Relaxed crystal structures

Li15PdTe8 (F-43m), relaxed in r2SCAN:
{"group": "F-43m", "cell": {"a": 12.966}, "sites": [["Pd", "4a", 0, 0, 0], ["Li", "4b", 0.5, 0.5, 0.5], ["Li", "4c", 0.25, 0.25, 0.25], ["Li", "4d", 0.75, 0.75, 0.75], ["Li", "24f", 0.2464, 0, 0], ["Li", "24g", -0.0017, 0.25, 0.25], ["Te", "16e", 0.1248, 0.1248, 0.1248], ["Te", "16e", 0.6248, 0.6248, 0.6248]]}

Li23PdTe12 (P-4m2), relaxed in r2SCAN:
{"group": "P-4m2", "cell": {"a": 4.595, "c": 38.875}, "sites": [["Pd", "1a", 0, 0, 0], ["Li", "1b", 0.5, 0.5, 0], ["Li", "1c", 0.5, 0.5, 0.5], ["Li", "1d", 0, 0, 0.5], ["Li", "2e", 0, 0, 0.0801], ["Li", "2e", 0, 0, 0.1644], ["Li", "2e", 0, 0, 0.2484], ["Li", "2e", 0, 0, 0.3322], ["Li", "2e", 0, 0, 0.4161], ["Li", "2f", 0.5, 0.5, 0.0813], ["Li", "2f", 0.5, 0.5, 0.1646], ["Li", "2f", 0.5, 0.5, 0.2484], ["Li", "2f", 0.5, 0.5, 0.3323], ["Li", "2f", 0.5, 0.5, 0.4161], ["Te", "2g", 0, 0.5, 0.039], ["Te", "2g", 0, 0.5, 0.2064], ["Te", "2g", 0, 0.5, 0.3742], ["Te", "2g", 0, 0.5, 0.5419], ["Te", "2g", 0, 0.5, 0.7097], ["Te", "2g", 0, 0.5, 0.8774]]}

Li23PdTe12 (Pmm2), relaxed in r2SCAN:
{"group": "Pmm2", "cell": {"a": 4.579, "b": 13.818, "c": 12.982}, "sites": [["Pd", "1a", 0, 0, 0.0129], ["Li", "1a", 0, 0, 0.2501], ["Li", "1a", 0, 0, 0.5025], ["Li", "1a", 0, 0, 0.7582], ["Li", "2g", 0, 0.3324, -0.0003], ["Li", "2g", 0, 0.3337, 0.2494], ["Li", "2g", 0, 0.333, 0.4996], ["Li", "2g", 0, 0.3335, 0.7506], ["Li", "2h", 0.5, 0.163, -0.0007], ["Li", "2h", 0.5, 0.1691, 0.2489], ["Li", "2h", 0.5, 0.1654, 0.5011], ["Li", "2h", 0.5, 0.1661, 0.7512], ["Li", "1d", 0.5, 0.5, 0.0002], ["Li", "1d", 0.5, 0.5, 0.2494], ["Li", "1d", 0.5, 0.5, 0.5004], ["Li", "1d", 0.5, 0.5, 0.7498], ["Te", "1c", 0.5, 0, 0.122], ["Te", "1c", 0.5, 0, 0.627], ["Te", "2h", 0.5, 0.3333, 0.1246], ["Te", "2h", 0.5, 0.3327, 0.625], ["Te", "2g", 0, 0.1656, 0.374], ["Te", "2g", 0, 0.166, 0.8774], ["Te", "1b", 0, 0.5, 0.3753], ["Te", "1b", 0, 0.5, 0.8749]]}

Li15PdTe8 (P42/mcm), relaxed in r2SCAN:
{"group": "P4_2/mcm", "cell": {"a": 13.126, "c": 6.434}, "sites": [["Pd", "2a", 0, 0, 0], ["Li", "2d", 0.5, 0.5, 0.25], ["Li", "4e", 0, 0.5, 0.25], ["Li", "8l", 0.2453, 0, 0.25], ["Li", "8m", 0.2489, 0.5, 0.25], ["Li", "8o", 0.2553, 0.2553, 0.2625], ["Te", "4i", 0.1383, 0.1383, 0], ["Te", "4i", 0.3759, 0.3759, 0], ["Te", "8n", 0.1243, 0.6242, 0]]}

Li3PdTe2 (Immm), relaxed in r2SCAN:
{"group": "Immm", "cell": {"a": 4.154, "b": 4.582, "c": 14.197}, "sites": [["Pd", "2a", 0, 0, 0], ["Li", "2c", 0.5, 0.5, 0], ["Li", "4i", 0, 0, 0.2649], ["Te", "4j", 0.5, 0, 0.1285]]}

Li25PdTe13 (Pmmm), relaxed in r2SCAN:
{"group": "Pmmm", "cell": {"a": 4.535, "b": 4.601, "c": 42.766}, "sites": [["Pd", "1a", 0, 0, 0], ["Li", "1f", 0.5, 0.5, 0], ["Li", "2q", 0, 0, 0.0795], ["Li", "2q", 0, 0, 0.1554], ["Li", "2q", 0, 0, 0.2323], ["Li", "2q", 0, 0, 0.3085], ["Li", "2q", 0, 0, 0.3854], ["Li", "2q", 0, 0, 0.4615], ["Li", "2t", 0.5, 0.5, 0.079], ["Li", "2t", 0.5, 0.5, 0.1558], ["Li", "2t", 0.5, 0.5, 0.2319], ["Li", "2t", 0.5, 0.5, 0.3089], ["Li", "2t", 0.5, 0.5, 0.385], ["Li", "2t", 0.5, 0.5, 0.4619], ["Te", "2s", 0.5, 0, 0.0416], ["Te", "2r", 0, 0.5, 0.1173], ["Te", "2s", 0.5, 0, 0.1939], ["Te", "2r", 0, 0.5, 0.2704], ["Te", "2s", 0.5, 0, 0.3469], ["Te", "2r", 0, 0.5, 0.4235], ["Te", "1d", 0.5, 0, 0.5]]}

Li22PdTe12 (P-4m2), relaxed in r2SCAN:
{"group": "P-4m2", "cell": {"a": 4.631, "c": 38.033}, "sites": [["Pd", "1a", 0, 0, 0], ["Li", "1c", 0.5, 0.5, 0.5], ["Li", "1d", 0, 0, 0.5], ["Li", "2e", 0, 0, 0.0753], ["Li", "2e", 0, 0, 0.1591], ["Li", "2e", 0, 0, 0.2442], ["Li", "2e", 0, 0, 0.3294], ["Li", "2e", 0, 0, 0.4147], ["Li", "2f", 0.5, 0.5, 0.0717], ["Li", "2f", 0.5, 0.5, 0.1586], ["Li", "2f", 0.5, 0.5, 0.2441], ["Li", "2f", 0.5, 0.5, 0.3294], ["Li", "2f", 0.5, 0.5, 0.4147], ["Te", "2g", 0, 0.5, 0.0318], ["Te", "2g", 0, 0.5, 0.2015], ["Te", "2g", 0, 0.5, 0.3721], ["Te", "2g", 0, 0.5, 0.5426], ["Te", "2g", 0, 0.5, 0.7132], ["Te", "2g", 0, 0.5, 0.8838]]}
